Relaxed structures: ZnTa2O6

The amount of C in ZnTa2O6 was varied, by putting it in place of one O atom (site 1 of 2) in cells of 36 and 18 atoms. In each cell the atoms and the lattice relaxed.

C substituting for O (site 1 of 2) in ZnTa2O6 (P42/mnm), 4.17% C, spin-polarized, relaxed in HSE06:
{"group": "Imm2", "cell": {"a": 6.715, "b": 18.473, "c": 6.744}, "sites": [["C", "2a", 0, 0, 0.7156], ["O", "2a", 0, 0, 0.3063], ["O", "2b", 0, 0.5, 0.3163], ["O", "2b", 0, 0.5, 0.687], ["O", "4d", 0, 0.1603, 0.7015], ["O", "4d", 0, 0.1633, 0.2932], ["O", "4d", 0, 0.3386, 0.707], ["O", "4d", 0, 0.3403, 0.2937], ["O", "8e", 0.1872, 0.2514, 0.9989], ["O", "8e", 0.2056, 0.4118, 0.9982], ["O", "8e", 0.2081, 0.0938, 0.0077], ["Ta", "4d", 0, 0.0861, 0.4847], ["Ta", "4d", 0, 0.1669, 0.9905], ["Ta", "4d", 0, 0.3343, 0.0002], ["Ta", "4d", 0, 0.4157, 0.5025], ["Zn", "2a", 0, 0, 0.0084], ["Zn", "2b", 0, 0.5, 0.0032], ["Zn", "4d", 0, 0.2514, 0.4987]]}

C substituting for O (site 1 of 2) in ZnTa2O6 (P42/mnm), 4.17% C, spin-polarized, relaxed in PBEsol:
{"group": "Imm2", "cell": {"a": 6.712, "b": 18.393, "c": 6.731}, "sites": [["C", "2a", 0, 0, 0.7136], ["O", "2a", 0, 0, 0.3016], ["O", "2b", 0, 0.5, 0.314], ["O", "2b", 0, 0.5, 0.6899], ["O", "4d", 0, 0.161, 0.701], ["O", "4d", 0, 0.1639, 0.2929], ["O", "4d", 0, 0.3382, 0.7071], ["O", "4d", 0, 0.3394, 0.2948], ["O", "8e", 0.1896, 0.2514, 0.9992], ["O", "8e", 0.2053, 0.4126, 0.999], ["O", "8e", 0.2076, 0.0929, 0.0067], ["Ta", "4d", 0, 0.0854, 0.4858], ["Ta", "4d", 0, 0.167, 0.9914], ["Ta", "4d", 0, 0.3343, 0.0012], ["Ta", "4d", 0, 0.4158, 0.5029], ["Zn", "2a", 0, 0, 0.0049], ["Zn", "2b", 0, 0.5, 0.0032], ["Zn", "4d", 0, 0.2511, 0.4995]]}

C substituting for O (site 1 of 2) in ZnTa2O6 (P42/mnm), 4.17% C, spin-polarized, relaxed in r2SCAN:
{"group": "Imm2", "cell": {"a": 6.708, "b": 18.469, "c": 6.734}, "sites": [["C", "2a", 0, 0, 0.7145], ["O", "2a", 0, 0, 0.3028], ["O", "2b", 0, 0.5, 0.3147], ["O", "2b", 0, 0.5, 0.6892], ["O", "4d", 0, 0.1609, 0.701], ["O", "4d", 0, 0.1639, 0.2934], ["O", "4d", 0, 0.3381, 0.7068], ["O", "4d", 0, 0.3397, 0.2947], ["O", "8e", 0.1891, 0.2514, 0.9992], ["O", "8e", 0.2051, 0.4124, 0.9985], ["O", "8e", 0.2074, 0.0931, 0.0076], ["Ta", "4d", 0, 0.0857, 0.4847], ["Ta", "4d", 0, 0.167, 0.9907], ["Ta", "4d", 0, 0.3342, 0.0008], ["Ta", "4d", 0, 0.4158, 0.5029], ["Zn", "2a", 0, 0, 0.006], ["Zn", "2b", 0, 0.5, 0.0032], ["Zn", "4d", 0, 0.2512, 0.499]]}

C substituting for O (site 1 of 2) in ZnTa2O6 (P42/mnm), 8.33% C, spin-polarized, relaxed in HSE06:
18
Lattice="4.7724 0.0179 0 0.0179 4.7724 0 0 0 9.2885" pbc="T T T"
C 1.357 1.357 0
O 3.306 3.306 0
Zn 4.741 4.741 0
Ta 2.458 2.458 1.606
O 3.748 0.983 1.729
O 0.983 3.748 1.729
O 1.419 1.419 2.989
O 3.391 3.391 3.011
Ta 0.047 0.047 3.096
O 3.894 0.917 4.644
Zn 2.41 2.41 4.644
O 0.917 3.894 4.644
Ta 0.047 0.047 6.193
O 1.419 1.419 6.3
O 3.391 3.391 6.278
O 3.748 0.983 7.559
O 0.983 3.748 7.559
Ta 2.458 2.458 7.683

C substituting for O (site 1 of 2) in ZnTa2O6 (P42/mnm), 8.33% C, spin-polarized, relaxed in PBEsol:
18
Lattice="4.7635 0.0108 0 0.0108 4.7635 0 0 0 9.2435" pbc="T T T"
C 1.36 1.36 0
O 3.318 3.318 0
Zn 4.741 4.741 0
Ta 2.442 2.442 1.583
O 3.745 0.973 1.701
O 0.973 3.745 1.701
O 1.415 1.415 2.983
O 3.378 3.378 3.011
Ta 0.036 0.036 3.082
O 3.871 0.919 4.622
Zn 2.393 2.393 4.622
O 0.919 3.871 4.622
Ta 0.036 0.036 6.162
O 3.378 3.378 6.233
O 1.415 1.415 6.26
O 3.745 0.973 7.543
O 0.973 3.745 7.543
Ta 2.442 2.442 7.661

C substituting for O (site 1 of 2) in ZnTa2O6 (P42/mnm), 8.33% C, spin-polarized, relaxed in r2SCAN:
18
Lattice="4.765 0.0161 0 0.0161 4.765 0 0 0 9.2836" pbc="T T T"
C 1.358 1.358 0
O 3.316 3.316 0
Zn 4.741 4.741 0
Ta 2.451 2.451 1.597
O 3.745 0.975 1.714
O 0.975 3.745 1.714
O 1.418 1.418 2.997
O 3.382 3.382 3.021
Ta 0.042 0.042 3.096
O 3.877 0.921 4.642
Zn 2.401 2.401 4.642
O 0.921 3.877 4.642
Ta 0.042 0.042 6.187
O 1.418 1.418 6.287
O 3.382 3.382 6.263
O 3.745 0.975 7.569
O 0.975 3.745 7.569
Ta 2.451 2.451 7.687
